Relaxed point defects in FeP4Si6 (P1)

Each is one defect in a periodic cell, named by the atoms that it adds and removes. Nearby atoms may have rearranged, and its site needn't be the most stable one. Unless it was free, the lattice is the bulk crystal's, which may come from another functional.

Mn in place of one Fe atom (Fe4MnP20Si30, charge +3, atomic moments summing to 4.3 μB), relaxed in r2SCAN:
55
Lattice="-7.9762 5.3455 0.0002 -6.9658 -2.9027 -6.8907 -1.9862 -7.7368 6.9105" pbc="T T T"
Si -11.47 1.149 -5.735
P -10.333 -2.858 -5.176
P -13.222 2.47 -5.056
Si -9.042 -1.182 -4.39
Si -14.001 -1.147 -4.403
Si -7.635 -4.999 -3.726
Si -10.637 0.343 -3.749
Si -11.282 -3.304 -3.153
Si -9.288 2.029 -3.185
Si -6.313 -3.308 -3.12
P -7.847 -1.76 -2.465
P -12.799 -1.739 -2.485
P -10.856 3.546 -2.499
Si -6.557 -0.044 -1.651
Si -13.503 -5.338 -1.642
Si -8.604 -5.337 -1.629
Si -11.54 -0.014 -1.647
P -15.28 -3.918 -1.298
P -8.418 1.259 -1.272
P -10.401 -4.002 -1.222
P -5.377 -4.021 -1.227
Si -11.302 -7.36 -0.653
Si -7.261 3.119 -0.682
Si -9.29 -2.079 -0.612
Si -4.316 -2.064 -0.634
Si -14.21 -2.013 -0.634
Mn -8.914 -10.566 0.048
Fe -11.953 -5.273 0.018
Fe -6.95 -5.266 -0.016
Fe -9.974 0.032 0.047
Fe -4.975 0.042 -0.006
P -2.788 -3.253 0.65
P -9.756 -8.412 0.695
P -12.704 -3.204 0.663
P -7.713 -3.185 0.663
P -5.714 2.11 0.671
Si -8.498 -6.536 1.183
Si -1.644 -1.369 1.213
Si -11.546 -1.275 1.164
Si -6.504 -1.259 1.162
P -5.35 -5.284 1.739
P -10.316 -5.248 1.726
P -8.294 0.054 1.725
Si -6.015 -8.861 2.507
Si -9.031 -3.562 2.485
Si -4.075 -3.585 2.492
Si -7.675 -7.401 3.147
Si -5.673 -2.07 3.137
Si -10.629 -2.043 3.14
Si -6.324 -5.729 3.74
Si -9.306 -0.345 3.714
P -2.872 -4.17 4.408
P -7.835 -4.147 4.418
Si -3.681 -7.781 5.176
P -5.426 -6.422 5.675

Mn in place of one Fe atom (Fe4MnP20Si30, charge +1, atomic moments summing to 2.1 μB), relaxed in r2SCAN:
55
Lattice="-7.9762 5.3455 0.0002 -6.9658 -2.9027 -6.8907 -1.9862 -7.7368 6.9105" pbc="T T T"
Si -11.476 1.148 -5.741
P -10.324 -2.863 -5.166
P -13.243 2.472 -5.096
Si -14.02 -1.154 -4.412
Si -9.049 -1.165 -4.392
Si -7.651 -4.992 -3.745
Si -10.655 0.349 -3.75
Si -11.285 -3.297 -3.153
Si -9.297 2.027 -3.173
Si -6.315 -3.308 -3.142
P -7.842 -1.757 -2.476
P -12.809 -1.735 -2.488
P -10.838 3.571 -2.49
Si -13.511 -5.339 -1.643
Si -8.553 -5.338 -1.635
Si -11.541 -0.007 -1.645
Si -6.557 -0.036 -1.646
P -15.304 -3.943 -1.28
P -8.417 1.269 -1.258
P -10.383 -4.008 -1.234
P -5.398 -4.024 -1.239
Si -11.283 -7.367 -0.634
Si -9.29 -2.065 -0.623
Si -4.314 -2.073 -0.633
Si -14.23 -2.015 -0.627
Si -7.3 3.166 -0.648
Mn -8.92 -10.586 0.032
Fe -11.949 -5.276 0.011
Fe -6.966 -5.28 0.009
Fe -9.973 0.037 0.011
Fe -4.979 0.034 -0.002
P -9.741 -8.456 0.695
P -12.698 -3.188 0.663
P -7.726 -3.195 0.663
P -2.774 -3.247 0.653
P -5.729 2.11 0.66
Si -8.494 -6.548 1.189
Si -6.52 -1.259 1.166
Si -1.597 -1.338 1.183
Si -11.509 -1.249 1.174
P -10.319 -5.264 1.736
P -5.345 -5.29 1.737
P -8.328 0.051 1.72
Si -6.017 -8.878 2.505
Si -9.036 -3.57 2.49
Si -4.07 -3.591 2.493
Si -10.637 -2.054 3.145
Si -5.672 -2.071 3.14
Si -7.666 -7.405 3.156
Si -6.32 -5.72 3.739
Si -9.304 -0.36 3.723
P -7.841 -4.159 4.421
P -2.859 -4.166 4.418
Si -3.625 -7.754 5.208
P -5.42 -6.418 5.671

Mn in place of one Fe atom (Fe4MnP20Si30, atomic moments summing to 1.2 μB), relaxed in r2SCAN:
55
Lattice="-7.9762 5.3455 0.0002 -6.9658 -2.9027 -6.8907 -1.9862 -7.7368 6.9105" pbc="T T T"
Si -11.477 1.143 -5.73
P -10.317 -2.874 -5.163
P -13.261 2.464 -5.143
Si -14.022 -1.15 -4.41
Si -9.033 -1.169 -4.416
Si -7.664 -4.982 -3.763
Si -10.636 0.342 -3.75
Si -11.289 -3.289 -3.156
Si -6.309 -3.309 -3.167
Si -9.296 2.032 -3.16
P -7.835 -1.758 -2.488
P -12.813 -1.734 -2.481
P -10.841 3.577 -2.492
Si -6.56 -0.027 -1.65
Si -13.524 -5.335 -1.639
Si -8.546 -5.336 -1.644
Si -11.537 -0.008 -1.646
P -15.322 -3.959 -1.251
P -5.402 -4.024 -1.251
P -10.381 -4.004 -1.239
P -8.395 1.301 -1.243
Si -11.278 -7.377 -0.619
Si -9.284 -2.06 -0.629
Si -4.314 -2.076 -0.64
Si -14.242 -2.024 -0.624
Si -7.297 3.233 -0.611
Mn -8.941 -10.608 0.02
Fe -11.948 -5.276 0.009
Fe -6.968 -5.28 0.009
Fe -9.972 0.036 0.01
Fe -4.985 0.026 0.003
P -9.709 -8.496 0.666
P -12.702 -3.187 0.67
P -7.73 -3.197 0.665
P -2.772 -3.241 0.655
P -5.729 2.108 0.661
Si -1.58 -1.322 1.141
Si -8.506 -6.567 1.178
Si -11.502 -1.251 1.186
Si -6.521 -1.262 1.171
P -10.318 -5.264 1.744
P -5.341 -5.288 1.735
P -8.331 0.049 1.731
Si -6.033 -8.898 2.503
Si -9.043 -3.564 2.498
Si -4.07 -3.59 2.49
Si -5.67 -2.071 3.146
Si -7.66 -7.398 3.15
Si -10.651 -2.056 3.169
Si -6.319 -5.708 3.739
Si -9.302 -0.368 3.74
P -7.845 -4.162 4.422
P -2.86 -4.166 4.42
Si -3.618 -7.759 5.258
P -5.424 -6.415 5.661

Mn in place of one Fe atom (Fe4MnP20Si30, charge +2, atomic moments summing to 3 μB), loosely relaxed in r2SCAN:
55
Lattice="-7.9762 5.3455 0.0002 -6.9658 -2.9027 -6.8907 -1.9862 -7.7368 6.9105" pbc="T T T"
Si -11.461 1.148 -5.744
P -10.333 -2.859 -5.172
P -13.209 2.475 -5.056
Si -14.018 -1.162 -4.406
Si -9.039 -1.182 -4.392
Si -10.644 0.338 -3.756
Si -7.638 -4.993 -3.741
Si -9.293 2.02 -3.183
Si -11.283 -3.302 -3.15
Si -6.309 -3.31 -3.128
P -7.842 -1.767 -2.471
P -12.801 -1.736 -2.49
P -10.857 3.542 -2.492
Si -13.503 -5.332 -1.645
Si -8.552 -5.335 -1.631
Si -11.537 -0.01 -1.648
Si -6.558 -0.047 -1.645
P -15.277 -3.909 -1.297
P -8.428 1.243 -1.268
P -10.379 -4.008 -1.233
P -5.397 -4.033 -1.231
Si -11.287 -7.362 -0.657
Si -7.277 3.111 -0.689
Si -9.294 -2.067 -0.619
Si -4.33 -2.077 -0.628
Si -14.213 -1.993 -0.623
Fe -11.944 -5.272 0.007
Fe -6.958 -5.269 0.011
Fe -9.977 0.034 0.013
Fe -4.984 0.037 0.004
Mn -8.921 -10.573 0.055
P -2.793 -3.267 0.646
P -9.744 -8.405 0.704
P -12.691 -3.187 0.66
P -7.722 -3.191 0.66
P -5.724 2.113 0.674
Si -8.481 -6.521 1.195
Si -1.648 -1.375 1.206
Si -6.526 -1.257 1.167
Si -11.513 -1.247 1.176
P -10.319 -5.252 1.733
P -5.349 -5.289 1.742
P -8.331 0.053 1.715
Si -6.006 -8.852 2.504
Si -9.036 -3.56 2.483
Si -4.076 -3.593 2.497
Si -5.672 -2.069 3.134
Si -10.635 -2.049 3.147
Si -7.674 -7.402 3.159
Si -6.324 -5.725 3.742
Si -9.308 -0.351 3.717
P -2.856 -4.156 4.412
P -7.841 -4.14 4.418
Si -3.676 -7.781 5.178
P -5.431 -6.421 5.68

Mn in place of one Fe atom (Fe9MnP40Si60, charge -1), relaxed in r2SCAN:
110
Lattice="-5.9913 8.2585 6.895 9.9611 -2.4325 6.8945 6.9671 7.7265 -6.9146" pbc="T T T"
Si 4.892 9.474 -4.44
Si 6.276 5.648 -3.767
Si 7.636 7.326 -3.184
P 4.114 3.553 -2.503
P 6.1 8.871 -2.513
Si 5.392 5.288 -1.667
Si 10.366 5.279 -1.668
Si 2.385 10.627 -1.668
Si 7.369 10.611 -1.679
P 3.552 6.62 -1.261
P 8.528 6.611 -1.262
P 13.509 6.605 -1.272
P 5.533 11.946 -1.273
Si 2.659 3.243 -0.653
Si 4.648 8.566 -0.659
Si 9.627 8.555 -0.653
Si 7.639 3.232 -0.646
Si 1.637 13.915 -0.635
Mn 0.012 0.039 0.009
Fe 1.983 5.349 -0.009
Fe 6.961 5.334 -0.006
Fe 11.94 5.325 -0.014
Fe 3.971 10.665 -0.019
P 1.223 7.443 0.65
P 6.204 7.43 0.647
P 11.187 7.421 0.646
P 3.21 12.76 0.643
P 4.214 2.108 0.655
Si 15.404 4.022 1.148
Si 5.427 4.04 1.163
Si 10.411 4.03 1.159
Si 0.44 4.058 1.16
Si 2.433 9.377 1.152
Si 7.413 9.366 1.154
P 1.627 0.028 1.717
P 8.596 5.338 1.72
P 13.58 5.326 1.719
P 3.614 5.351 1.72
P 0.621 10.687 1.716
P 5.599 10.676 1.709
Si 2.901 1.727 2.479
Si 7.885 1.722 2.477
Si 9.87 7.048 2.469
Si -0.094 7.075 2.471
Si 4.888 7.061 2.469
Si 1.897 12.398 2.466
Si 6.874 12.382 2.465
Si 1.295 3.246 3.13
Si 6.275 3.234 3.136
Si 11.26 3.229 3.134
Si 13.246 8.55 3.127
Si -1.704 8.581 3.136
Si 3.28 8.574 3.127
Si 8.264 8.562 3.128
Si 5.267 13.898 3.12
Si 5.639 -0.406 3.737
Si -2.336 4.944 3.726
Si 2.642 4.926 3.727
Si 7.627 4.914 3.726
Si 12.609 4.913 3.72
Si 9.612 10.242 3.725
Si -0.352 10.261 3.721
Si 4.632 10.253 3.719
P 4.108 1.141 4.404
P 9.086 1.126 4.401
P 1.113 6.474 4.398
P 6.095 6.462 4.394
P 11.074 6.453 4.395
P 3.101 11.8 4.392
P 8.08 11.792 4.382
Si 5.382 2.874 5.241
Si 10.362 2.864 5.234
Si -2.602 8.22 5.237
Si 2.385 8.213 5.231
Si 7.368 8.202 5.23
Si 9.36 13.523 5.232
P 3.546 4.211 5.642
P 8.526 4.2 5.642
P 0.549 9.547 5.637
P 5.532 9.536 5.633
P 10.517 9.526 5.639
P -4.428 9.56 5.649
Si 9.623 6.146 6.247
Si 6.635 11.481 6.242
Si 7.635 0.824 6.26
Si -0.342 6.166 6.256
Si 4.641 6.158 6.251
Fe 1.978 2.935 6.895
Fe 6.954 2.932 6.892
Fe 8.943 8.247 6.883
Fe -1.014 8.271 6.889
Fe 3.962 8.263 6.88
P 9.202 -0.305 7.55
P 8.189 10.345 7.546
P 3.206 10.355 7.546
P 1.22 5.033 7.554
P 6.197 5.024 7.554
Si 5.427 1.632 8.07
Si -2.555 6.973 8.064
Si 2.435 6.967 8.06
Si 7.408 6.958 8.058
P 3.614 2.941 8.629
P 8.597 2.934 8.617
P 0.617 8.274 8.62
P 5.595 8.267 8.618
Si 4.888 4.652 9.381
Si 6.873 9.975 9.361
Si 3.273 6.16 10.034
Si 4.63 7.836 10.626
P 6.094 4.042 11.301
